Relaxed structures from a DFT study of an O dangling bond (backed by one Si) near the interface of SiO2 on Si(001) under 1.5% biaxial compression

They can include metastable forms and reference structures, such as a clean host or a free molecule. Learned potentials proposed many of the starting structures, and made any amorphous part.

A periodic cell (H5O69Si133, charge -1), relaxed in r2SCAN:
207
Lattice="10.7253 0 0 0 10.7253 0 0.5164 0.1638 30.357" pbc="T T T"
O 2.768 8.047 0.139
O 8.18 2.66 0.22
Si 4.316 4.019 0.586
Si 1.61 6.969 0.593
Si 3.879 9.161 0.627
Si 1.263 1.267 0.686
Si 7.129 1.514 0.762
Si 9.29 3.721 0.815
Si 7.323 7.247 0.781
Si 8.995 8.948 0.773
Si 2.758 5.295 1.842
Si 2.796 0.043 1.965
Si 5.587 2.731 2.049
Si 8.205 5.431 1.992
Si 0.098 8.079 1.991
Si 5.485 8.075 1.976
Si 8.171 10.676 2.125
Si 10.754 2.559 2.176
Si 1.462 4.007 3.345
Si 4.145 6.635 3.282
Si 4.17 1.369 3.351
Si 6.884 4.093 3.423
Si 9.576 6.689 3.415
Si 1.45 9.432 3.369
Si 6.736 9.412 3.452
Si 9.482 1.243 3.558
Si 2.825 2.699 4.737
Si 2.823 8.031 4.674
Si 8.169 8.048 4.745
Si 5.457 0.05 4.813
Si 8.176 2.703 4.811
Si 0.175 5.351 4.782
Si 5.484 5.388 4.765
Si 0.163 10.691 4.865
Si 4.162 4.035 6.138
Si 1.515 6.72 6.125
Si 6.84 6.724 6.148
Si 4.126 9.377 6.124
Si 1.502 1.366 6.163
Si 6.827 1.377 6.178
Si 9.552 4.022 6.165
Si 9.506 9.357 6.177
Si 5.503 2.719 7.539
Si 2.847 5.391 7.523
Si 8.2 5.374 7.514
Si 0.156 8.033 7.52
Si 5.503 8.08 7.519
Si 2.823 10.729 7.525
Si 8.191 10.75 7.532
Si 0.168 2.702 7.553
Si 4.168 1.363 8.887
Si 9.542 1.358 8.921
Si 6.87 4.044 8.911
Si 1.514 4.055 8.917
Si 4.185 6.731 8.917
Si 9.555 6.696 8.9
Si 1.481 9.391 8.904
Si 6.841 9.423 8.909
Si 8.205 8.055 10.238
Si 5.508 0.065 10.278
Si 2.867 2.712 10.281
Si 8.212 2.713 10.303
Si 0.181 5.389 10.3
Si 5.549 5.396 10.284
Si 2.836 8.075 10.294
Si 10.888 10.739 10.288
Si 1.534 1.36 11.642
Si 9.521 9.386 11.627
Si 6.833 1.402 11.681
Si 9.579 4.048 11.68
Si 4.221 4.056 11.664
Si 1.517 6.729 11.701
Si 6.9 6.731 11.66
Si 4.175 9.453 11.651
Si 10.937 2.685 13.016
Si 5.551 8.117 12.972
Si 10.855 8.079 13.036
Si 8.147 10.704 12.975
Si 5.552 2.778 13.114
Si 2.907 5.386 13.056
Si 8.254 5.408 13.059
Si 2.862 10.785 13.072
Si 9.526 1.296 14.26
Si 1.595 3.99 14.402
Si 4.272 6.807 14.378
Si 1.456 9.436 14.387
Si 6.852 9.389 14.436
Si 4.223 1.398 14.475
Si 6.938 4.129 14.505
Si 9.57 6.743 14.481
Si 8.347 2.678 15.7
Si 10.977 5.349 15.726
Si 2.825 8.098 15.688
Si 5.756 5.703 15.834
Si 5.555 10.767 15.832
Si 10.846 10.796 15.758
Si 3.082 2.875 15.889
Si 8.225 8.109 15.861
O 0.942 1.226 16.503
Si 10.007 3.69 16.995
Si 4.208 4.545 17.01
Si 1.796 6.5 17.049
Si 7.215 1.175 17.087
Si 3.968 9.555 17.071
Si 9.366 9.661 17.158
O 2.62 2.484 17.426
O 3.026 5.551 17.544
Si 6.846 7.063 17.478
H 3.019 10.499 17.723
O 8.249 10.761 17.657
Si 1.003 2.353 17.87
H 9.332 4.289 18.136
O 4.971 4.011 18.347
O 6.669 1.982 18.391
O 1.118 7.125 18.392
O 9.879 8.886 18.515
Si 5.273 8.433 18.602
O 0.357 1.222 18.919
Si 6.223 3.355 19.102
O 1.298 3.56 19.129
O 7.459 4.395 19.232
O 9.45 6.327 19.192
Si 10.513 7.548 19.187
Si 7.876 5.961 19.382
O 5.901 9.66 19.522
O 4.579 7.412 19.705
Si 10.725 1.145 20.482
O 5.749 3.003 20.587
Si 1.627 3.484 20.684
O 10.917 7.886 20.716
O 9.117 1.059 20.777
O 4.461 0.741 20.974
O 3.142 3.005 21.037
O 7.607 6.308 20.971
Si 5.484 10.219 20.99
O 0.665 10.493 21.027
O 0.608 2.383 21.327
Si 4.376 7.499 21.316
Si 4.535 2.311 21.38
O 1.408 4.911 21.439
O 2.865 7.116 21.713
Si 10.733 9.176 21.663
O 6.828 10.708 21.726
O 4.755 9.006 21.785
Si 8.411 0.136 21.906
O 9.134 9.409 21.874
O 5.315 6.453 22.104
Si 6.83 5.979 22.359
Si 2.155 5.876 22.48
O 6.865 4.41 22.78
O 4.971 2.488 22.937
O 0.732 8.955 23.086
O 3.279 5.05 23.296
O 8.66 0.793 23.361
O 1.158 6.437 23.625
O 7.388 6.806 23.642
Si 6.033 3.404 23.752
Si 0.542 7.81 24.197
O 9.713 7.564 24.435
O 7.027 2.45 24.593
Si 7.924 1.119 24.749
O 5.225 4.3 24.834
Si 3.769 4.996 24.823
Si 8.312 7.023 24.945
O 6.997 10.585 25.2
O 3.897 6.47 25.488
O 2.678 4.103 25.602
O 1.185 8.29 25.585
O 9.095 1.373 25.832
O 8.514 5.629 25.764
O 7.73 8.136 25.972
O 5.232 8.715 26.006
H 2.603 10.345 26.018
Si 6.705 9.362 26.215
O 0.678 2.608 26.452
Si 4.357 7.503 26.644
Si 1.96 9.2 26.67
Si 1.973 3.47 26.885
Si 9.924 2.164 26.956
O 9.124 3.523 27.325
Si 8.782 5.104 27.271
O 3.071 8.206 27.33
O 3.024 2.495 27.639
O 5.194 4.035 27.69
O 6.835 9.949 27.728
O 5.21 6.695 27.764
O 0.944 9.753 27.801
O 1.603 4.681 27.893
O 10.014 5.946 27.936
O 5.299 1.354 28.011
O 7.45 5.34 28.142
O 10.102 1.152 28.212
Si 4.478 2.711 28.299
Si 5.864 5.352 28.374
Si 6.07 0.163 28.798
Si 0.546 5.443 28.838
Si 10.805 10.577 28.882
O 9.719 9.574 29.549
O 1.321 6.64 29.599
O 5.013 9.983 29.621
H 7.553 7.178 29.706
O 7.109 0.865 29.809
O 4.367 2.993 29.896
O 10.704 4.388 29.912
O 5.594 5.288 29.981
O 0.99 0.315 30.133
H 2.273 2.436 30.1

A periodic cell (H5O69Si133, charge -1), relaxed in r2SCAN:
207
Lattice="10.7253 0 0 0 10.7253 0 0.5164 0.1638 30.357" pbc="T T T"
O 2.777 8.07 0.14
O 8.18 2.673 0.248
Si 4.36 4.029 0.584
Si 1.626 6.985 0.589
Si 3.895 9.186 0.601
Si 1.267 1.308 0.705
Si 7.143 1.52 0.794
Si 9.286 3.742 0.83
Si 7.332 7.263 0.778
Si 9.006 8.963 0.766
Si 2.78 5.306 1.827
Si 2.801 0.056 1.956
Si 8.194 5.445 2.002
Si 0.102 8.082 1.989
Si 5.489 8.092 1.964
Si 5.589 2.73 2.07
Si 8.188 10.678 2.141
Si 10.757 2.59 2.194
Si 1.473 4.031 3.344
Si 4.149 6.648 3.273
Si 4.163 1.37 3.358
Si 6.879 4.101 3.434
Si 9.573 6.697 3.416
Si 1.452 9.438 3.358
Si 6.735 9.419 3.452
Si 9.491 1.254 3.565
Si 2.812 2.7 4.737
Si 2.813 8.03 4.665
Si 8.157 8.046 4.745
Si 5.445 0.045 4.815
Si 8.166 2.701 4.814
Si 0.167 5.354 4.783
Si 5.469 5.389 4.764
Si 0.159 10.683 4.861
Si 4.146 4.035 6.138
Si 1.502 6.722 6.124
Si 6.824 6.719 6.146
Si 4.109 9.369 6.121
Si 1.486 1.358 6.157
Si 6.81 1.374 6.178
Si 9.54 4.017 6.163
Si 9.491 9.355 6.173
Si 0.138 2.675 7.545
Si 5.476 2.71 7.538
Si 2.82 5.38 7.522
Si 8.173 5.36 7.509
Si 0.131 8.023 7.516
Si 5.474 8.063 7.514
Si 2.797 10.717 7.52
Si 8.164 10.737 7.529
Si 9.506 1.341 8.926
Si 4.134 1.35 8.881
Si 1.485 4.023 8.898
Si 6.84 4.032 8.911
Si 4.156 6.717 8.918
Si 9.524 6.681 8.889
Si 1.448 9.381 8.9
Si 6.807 9.407 8.899
Si 8.16 8.03 10.225
Si 2.825 2.688 10.278
Si 8.164 2.688 10.307
Si 10.86 5.339 10.268
Si 5.508 5.373 10.288
Si 2.796 8.058 10.287
Si 10.847 10.713 10.291
Si 5.463 10.766 10.265
Si 1.487 1.338 11.644
Si 1.477 6.664 11.648
Si 4.128 9.44 11.648
Si 9.469 9.352 11.619
Si 6.768 1.376 11.677
Si 4.177 4.024 11.667
Si 9.533 4.023 11.676
Si 6.859 6.712 11.657
Si 10.888 2.666 13.019
Si 2.862 5.364 13.045
Si 10.781 7.959 12.966
Si 5.501 8.097 12.96
Si 8.078 10.673 12.958
Si 5.475 2.731 13.132
Si 8.196 5.369 13.057
Si 2.806 10.762 13.078
Si 9.437 1.288 14.238
Si 1.403 9.293 14.264
Si 1.541 3.986 14.404
Si 4.229 6.781 14.367
Si 6.782 9.374 14.432
Si 4.132 1.38 14.533
Si 6.864 4.099 14.5
Si 9.508 6.69 14.489
Si 10.726 10.587 15.559
Si 8.238 2.637 15.717
Si 2.774 8.062 15.666
Si 10.925 5.315 15.764
Si 5.702 5.679 15.832
Si 8.143 8.067 15.835
Si 3.005 2.906 15.944
Si 5.481 10.732 15.855
O 1.073 0.901 16.235
Si 9.951 3.597 16.978
Si 7.128 1.138 17.128
Si 4.175 4.545 17.054
Si 1.765 6.484 17.054
Si 3.907 9.496 17.084
Si 9.286 9.611 17.114
Si 0.81 1.959 17.445
O 2.328 2.554 17.453
Si 6.813 7.025 17.477
O 2.98 5.534 17.588
O 8.21 10.738 17.626
H 2.978 10.436 17.766
H 9.534 3.982 18.332
O 6.618 1.939 18.445
O 4.943 3.965 18.352
O 1.106 7.153 18.372
O 9.838 8.866 18.457
Si 5.253 8.407 18.609
O 10.968 1.115 18.694
Si 6.199 3.339 19.142
O 7.463 4.364 19.147
O 9.464 6.306 19.137
Si 10.498 7.561 19.173
Si 7.892 5.922 19.362
O 5.859 9.684 19.457
O 4.624 7.381 19.726
Si 10.752 1.234 20.313
O 5.733 3.08 20.636
O 9.163 1.154 20.707
O 0.669 2.621 20.724
O 10.926 7.973 20.665
O 7.646 6.257 20.939
O 0.716 10.609 20.91
O 4.526 0.788 20.983
Si 5.515 10.25 20.954
O 3.161 2.998 21.285
Si 4.422 7.511 21.346
Si 4.575 2.332 21.504
Si 10.809 9.293 21.6
O 6.903 10.712 21.61
O 1.43 4.872 21.728
O 2.914 7.113 21.715
Si 8.465 0.228 21.849
O 4.79 9.039 21.751
O 9.218 9.521 21.836
Si 1.637 3.215 21.941
O 5.417 6.534 22.145
Si 6.917 6.01 22.38
Si 2.232 5.928 22.61
O 6.93 4.459 22.842
O 5.165 2.441 23.017
O 0.824 9.054 23.001
O 8.639 0.895 23.3
O 1.394 2.644 23.346
O 3.441 5.175 23.376
O 7.576 6.877 23.581
Si 6.141 3.434 23.836
O 1.346 6.616 23.779
Si 0.668 8.003 24.211
O 9.845 7.719 24.497
Si 8.009 1.166 24.749
O 7.163 2.537 24.706
O 5.313 4.312 24.913
Si 3.877 5.051 24.904
Si 8.442 7.107 24.926
O 7.068 10.635 25.199
O 1.313 8.627 25.535
O 4.048 6.524 25.561
O 2.763 4.222 25.698
O 8.616 5.699 25.729
O 9.217 1.335 25.806
O 7.78 8.179 25.95
O 5.291 8.794 26.084
Si 6.78 9.418 26.221
H 2.816 10.53 26.268
O 0.75 2.625 26.502
Si 4.431 7.568 26.718
Si 2.083 9.356 26.742
Si 9.988 2.18 26.93
Si 2.041 3.488 26.902
Si 8.842 5.123 27.221
O 9.151 3.534 27.257
O 3.112 8.247 27.364
O 3.101 2.498 27.631
O 5.241 4.087 27.717
O 6.931 9.995 27.742
O 10.08 5.938 27.913
O 5.267 6.766 27.866
O 1.017 9.817 27.874
O 5.389 1.399 28.022
O 1.669 4.645 27.984
O 7.51 5.377 28.099
O 10.11 1.192 28.224
Si 4.541 2.743 28.296
Si 5.933 5.394 28.395
Si 6.122 0.183 28.798
Si 0.581 5.44 28.848
Si 10.813 10.627 28.903
O 1.331 6.656 29.61
O 9.731 9.6 29.552
O 5.037 9.998 29.593
H 7.574 7.188 29.703
O 7.13 0.85 29.862
O 4.406 3.01 29.899
O 10.693 4.423 29.94
O 5.697 5.282 30.012
H 2.3 2.459 30.112
O 0.942 0.368 30.198

A periodic cell (H5O69Si133, net moment 1 μB), relaxed in r2SCAN:
207
Lattice="10.7253 0 0 0 10.7253 0 0.5164 0.1638 30.357" pbc="T T T"
O 2.775 8.071 0.14
O 8.187 2.67 0.245
Si 4.36 4.029 0.579
Si 1.624 6.986 0.579
Si 3.896 9.186 0.593
Si 1.266 1.305 0.695
Si 7.144 1.518 0.78
Si 9.295 3.741 0.817
Si 7.329 7.257 0.766
Si 9.001 8.96 0.753
Si 2.781 5.309 1.83
Si 2.802 0.057 1.953
Si 8.197 5.444 1.995
Si 0.098 8.085 1.985
Si 5.491 8.09 1.96
Si 5.591 2.729 2.068
Si 8.189 10.676 2.137
Si 0.041 2.592 2.19
Si 1.475 4.033 3.341
Si 4.149 6.651 3.267
Si 1.451 9.438 3.349
Si 4.165 1.369 3.352
Si 6.881 4.1 3.424
Si 9.574 6.697 3.409
Si 6.736 9.418 3.445
Si 9.492 1.257 3.552
Si 2.815 2.7 4.738
Si 2.813 8.032 4.668
Si 8.158 8.045 4.745
Si 5.447 0.046 4.813
Si 8.167 2.702 4.814
Si 0.168 5.356 4.782
Si 5.472 5.392 4.762
Si 0.158 10.684 4.857
Si 4.149 4.036 6.132
Si 1.502 6.722 6.12
Si 6.826 6.72 6.142
Si 4.111 9.371 6.118
Si 1.487 1.358 6.151
Si 6.811 1.374 6.173
Si 9.541 4.019 6.159
Si 9.492 9.357 6.167
Si 0.139 2.676 7.546
Si 5.479 2.712 7.539
Si 2.822 5.381 7.523
Si 8.175 5.361 7.511
Si 0.134 8.025 7.518
Si 5.475 8.064 7.516
Si 2.799 10.718 7.522
Si 8.166 10.738 7.531
Si 9.507 1.342 8.924
Si 4.136 1.353 8.878
Si 1.487 4.024 8.895
Si 6.842 4.034 8.909
Si 4.157 6.718 8.916
Si 9.526 6.684 8.888
Si 1.451 9.383 8.899
Si 6.808 9.408 8.898
Si 8.162 8.031 10.228
Si 2.827 2.69 10.282
Si 8.166 2.69 10.311
Si 10.863 5.341 10.27
Si 5.511 5.375 10.291
Si 2.798 8.06 10.292
Si 10.849 10.716 10.295
Si 5.465 10.768 10.268
Si 1.489 1.34 11.644
Si 1.48 6.665 11.649
Si 4.131 9.442 11.649
Si 9.472 9.354 11.62
Si 6.77 1.379 11.678
Si 4.18 4.026 11.667
Si 9.536 4.025 11.676
Si 6.861 6.714 11.658
Si 10.892 2.668 13.024
Si 2.865 5.366 13.049
Si 10.783 7.961 12.97
Si 5.503 8.099 12.965
Si 8.081 10.675 12.962
Si 5.477 2.734 13.136
Si 8.198 5.371 13.061
Si 2.808 10.764 13.082
Si 9.441 1.291 14.24
Si 1.407 9.294 14.266
Si 1.544 3.989 14.407
Si 4.23 6.783 14.37
Si 6.785 9.377 14.434
Si 4.134 1.382 14.535
Si 6.866 4.102 14.502
Si 9.511 6.692 14.491
Si 10.729 10.587 15.564
Si 8.24 2.638 15.718
Si 2.776 8.066 15.672
Si 10.928 5.318 15.768
Si 5.704 5.682 15.837
Si 8.146 8.069 15.839
Si 3.011 2.911 15.947
Si 5.484 10.734 15.858
O 1.076 0.9 16.241
Si 9.951 3.601 16.979
Si 7.131 1.139 17.13
Si 4.178 4.55 17.061
Si 1.768 6.487 17.061
Si 3.911 9.5 17.088
Si 9.288 9.613 17.119
Si 0.813 1.966 17.442
O 2.331 2.561 17.455
Si 6.815 7.028 17.478
O 2.981 5.537 17.594
O 8.215 10.742 17.63
H 2.982 10.44 17.773
H 9.541 3.979 18.337
O 6.619 1.941 18.445
O 4.943 3.969 18.362
O 1.109 7.156 18.379
O 9.843 8.872 18.464
Si 5.256 8.41 18.613
O 10.982 1.134 18.706
Si 6.205 3.342 19.139
O 7.468 4.367 19.146
O 9.466 6.309 19.137
Si 10.499 7.563 19.177
Si 7.894 5.926 19.361
O 5.863 9.685 19.466
O 4.626 7.382 19.728
Si 10.737 1.22 20.316
O 5.743 3.078 20.637
O 9.151 1.145 20.704
O 10.926 7.969 20.671
O 0.638 2.609 20.773
O 7.644 6.262 20.938
O 0.709 10.608 20.921
O 4.524 0.785 20.991
Si 5.515 10.246 20.962
O 3.172 2.996 21.278
Si 4.427 7.509 21.346
Si 4.595 2.328 21.503
Si 10.802 9.286 21.607
O 6.895 10.716 21.629
O 1.432 4.876 21.733
O 2.916 7.114 21.717
O 4.791 9.035 21.759
O 9.212 9.517 21.84
Si 8.459 0.223 21.855
Si 1.66 3.239 21.893
O 5.411 6.52 22.146
Si 6.917 6.009 22.378
Si 2.235 5.942 22.618
O 6.941 4.455 22.837
O 5.154 2.455 23.022
O 0.821 9.056 23.007
O 8.651 0.9 23.302
O 1.432 2.639 23.324
O 3.425 5.158 23.38
O 7.571 6.877 23.58
Si 6.148 3.441 23.836
O 1.338 6.616 23.779
Si 0.661 8.004 24.218
O 9.84 7.717 24.494
Si 8.007 1.161 24.749
O 7.16 2.532 24.703
O 5.324 4.33 24.908
Si 3.877 5.043 24.909
Si 8.437 7.104 24.925
O 7.066 10.627 25.187
O 1.307 8.622 25.543
O 4.015 6.513 25.573
O 2.774 4.174 25.679
O 8.614 5.695 25.724
O 9.212 1.333 25.809
O 7.778 8.174 25.951
O 5.288 8.781 26.067
Si 6.774 9.411 26.212
H 2.81 10.533 26.256
O 0.744 2.621 26.489
Si 4.423 7.567 26.716
Si 2.082 9.36 26.742
Si 9.982 2.179 26.933
Si 2.035 3.48 26.901
Si 8.835 5.123 27.218
O 9.151 3.536 27.258
O 3.114 8.258 27.369
O 3.083 2.492 27.649
O 5.221 4.087 27.715
O 6.921 9.995 27.73
O 10.066 5.944 27.916
O 5.262 6.766 27.863
O 1.021 9.826 27.876
O 5.381 1.401 28.018
O 1.662 4.66 27.954
O 7.499 5.369 28.092
O 10.111 1.197 28.229
Si 4.529 2.74 28.298
Si 5.924 5.391 28.388
Si 6.118 0.183 28.787
Si 0.578 5.443 28.835
Si 10.81 10.627 28.902
O 9.724 9.595 29.542
O 1.332 6.654 29.602
O 5.036 9.999 29.589
H 7.57 7.182 29.691
O 7.13 0.851 29.85
O 4.402 3.006 29.903
O 10.703 4.417 29.927
O 5.694 5.28 30.008
H 2.289 2.449 30.09
O 0.926 0.36 30.21

A periodic cell (H5O69Si133, charge -1), relaxed in HSE06:
207
Lattice="10.7253 0 0 0 10.7253 0 0.5164 0.1638 30.357" pbc="T T T"
O 2.786 8.064 0.173
O 8.178 2.675 0.283
Si 4.364 4.037 0.593
Si 1.636 6.978 0.615
Si 3.901 9.179 0.63
Si 1.271 1.294 0.718
Si 7.144 1.518 0.817
Si 7.343 7.262 0.814
Si 9.017 8.965 0.788
Si 9.283 3.74 0.864
Si 2.793 5.309 1.852
Si 2.795 0.043 1.978
Si 8.195 5.442 2.036
Si 0.106 8.075 2.007
Si 5.496 8.089 1.99
Si 5.583 2.727 2.08
Si 0.039 2.58 2.208
Si 8.191 10.676 2.16
Si 4.155 6.647 3.296
Si 4.16 1.365 3.369
Si 1.478 4.026 3.356
Si 6.872 4.095 3.45
Si 9.578 6.694 3.436
Si 1.45 9.429 3.379
Si 6.74 9.417 3.469
Si 9.495 1.25 3.58
Si 2.813 2.696 4.748
Si 2.815 8.025 4.681
Si 5.446 0.044 4.824
Si 8.165 2.697 4.822
Si 0.173 5.348 4.792
Si 5.47 5.386 4.78
Si 8.159 8.043 4.756
Si 0.159 10.678 4.874
Si 4.145 4.031 6.147
Si 1.504 6.716 6.133
Si 4.11 9.368 6.128
Si 1.487 1.355 6.165
Si 6.81 1.371 6.184
Si 9.541 4.014 6.167
Si 6.827 6.716 6.154
Si 9.49 9.352 6.181
Si 0.136 2.672 7.547
Si 5.477 2.707 7.54
Si 2.82 5.377 7.527
Si 8.175 5.356 7.51
Si 0.131 8.019 7.517
Si 5.475 8.061 7.517
Si 2.798 10.714 7.523
Si 8.163 10.735 7.532
Si 4.135 1.348 8.879
Si 9.504 1.339 8.924
Si 1.483 4.021 8.897
Si 6.841 4.03 8.908
Si 4.156 6.715 8.917
Si 9.524 6.679 8.887
Si 1.448 9.377 8.896
Si 6.806 9.406 8.899
Si 8.16 8.027 10.217
Si 2.824 2.685 10.271
Si 8.161 2.685 10.302
Si 10.86 5.339 10.263
Si 5.509 5.37 10.28
Si 2.793 8.056 10.282
Si 10.845 10.71 10.283
Si 5.463 10.765 10.261
Si 1.486 1.335 11.63
Si 1.475 6.663 11.643
Si 6.857 6.711 11.645
Si 4.125 9.44 11.636
Si 9.468 9.35 11.608
Si 6.766 1.374 11.672
Si 4.176 4.022 11.654
Si 9.529 4.023 11.662
Si 5.496 8.096 12.942
Si 8.078 10.667 12.946
Si 10.885 2.664 12.996
Si 2.863 5.361 13.029
Si 8.191 5.368 13.04
Si 10.778 7.961 12.955
Si 5.469 2.73 13.12
Si 2.803 10.76 13.063
Si 9.439 1.289 14.216
Si 4.226 6.781 14.349
Si 1.401 9.296 14.253
Si 1.536 3.982 14.377
Si 6.774 9.37 14.413
Si 4.125 1.376 14.517
Si 6.857 4.102 14.479
Si 9.498 6.69 14.468
Si 10.718 10.589 15.542
Si 2.774 8.061 15.648
Si 8.233 2.636 15.682
Si 10.923 5.314 15.725
Si 5.697 5.681 15.813
Si 8.122 8.054 15.815
Si 5.477 10.728 15.833
Si 2.988 2.902 15.919
O 1.053 0.883 16.255
Si 9.943 3.603 16.936
Si 4.164 4.541 17.021
Si 1.759 6.476 17.024
Si 7.126 1.139 17.096
Si 3.911 9.491 17.067
Si 9.268 9.603 17.077
Si 0.796 1.971 17.436
O 2.312 2.562 17.424
Si 6.802 7.018 17.469
O 2.972 5.529 17.553
O 8.204 10.738 17.587
H 2.982 10.434 17.741
O 4.944 3.961 18.31
H 9.512 4.012 18.277
O 1.086 7.137 18.336
O 6.619 1.947 18.407
O 9.832 8.856 18.409
Si 5.248 8.405 18.602
O 10.959 1.176 18.714
Si 6.192 3.339 19.11
O 7.455 4.363 19.126
O 9.45 6.313 19.13
Si 10.489 7.561 19.141
Si 7.885 5.916 19.355
O 5.852 9.683 19.444
O 4.629 7.386 19.726
Si 10.74 1.26 20.331
O 5.714 3.083 20.599
O 10.93 7.994 20.62
O 9.153 1.17 20.723
O 0.647 2.633 20.783
O 4.519 0.794 20.948
O 7.64 6.235 20.933
Si 5.507 10.258 20.935
O 0.701 10.624 20.899
O 3.152 2.999 21.276
Si 4.428 7.525 21.344
Si 4.567 2.333 21.475
Si 10.795 9.299 21.568
O 6.893 10.716 21.592
O 2.927 7.11 21.713
O 4.772 9.059 21.736
Si 8.453 0.222 21.84
O 1.435 4.878 21.759
O 9.204 9.517 21.792
Si 1.647 3.224 21.97
O 5.44 6.581 22.158
Si 6.925 6.018 22.383
Si 2.243 5.942 22.623
O 6.896 4.471 22.848
O 5.166 2.43 22.981
O 0.796 9.055 22.972
O 8.631 0.846 23.308
O 1.443 2.658 23.378
O 3.45 5.194 23.39
O 7.622 6.862 23.577
Si 6.122 3.42 23.821
O 1.363 6.648 23.783
Si 0.675 8.03 24.204
O 9.866 7.731 24.533
Si 8.007 1.161 24.748
O 7.162 2.526 24.669
O 5.279 4.251 24.919
Si 3.876 5.045 24.916
Si 8.459 7.113 24.936
O 7.064 10.648 25.232
O 1.339 8.694 25.498
O 4.103 6.51 25.566
O 2.736 4.271 25.724
O 9.217 1.36 25.793
O 8.633 5.716 25.753
O 7.775 8.189 25.939
O 5.294 8.794 26.114
Si 6.78 9.422 26.241
H 2.847 10.542 26.331
O 0.758 2.624 26.516
Si 4.441 7.557 26.729
Si 2.093 9.359 26.748
Si 9.992 2.181 26.929
Si 2.041 3.494 26.916
Si 8.855 5.127 27.238
O 9.163 3.539 27.265
O 3.1 8.219 27.346
O 3.123 2.511 27.617
O 5.274 4.081 27.735
O 6.925 9.994 27.764
O 10.093 5.932 27.937
O 5.267 6.759 27.885
O 1.012 9.794 27.877
O 1.662 4.617 28.027
O 5.386 1.397 28.062
O 7.523 5.387 28.112
O 10.109 1.17 28.205
Si 4.549 2.75 28.308
Si 5.948 5.394 28.411
Si 6.125 0.18 28.826
Si 0.585 5.431 28.88
Si 10.816 10.617 28.902
O 1.348 6.638 29.639
O 9.742 9.598 29.575
O 5.05 9.996 29.632
H 7.59 7.174 29.742
O 7.136 0.848 29.885
O 4.388 3.037 29.903
O 10.684 4.436 29.98
O 5.711 5.28 30.026
H 2.332 2.447 30.145
O 0.949 0.378 30.184
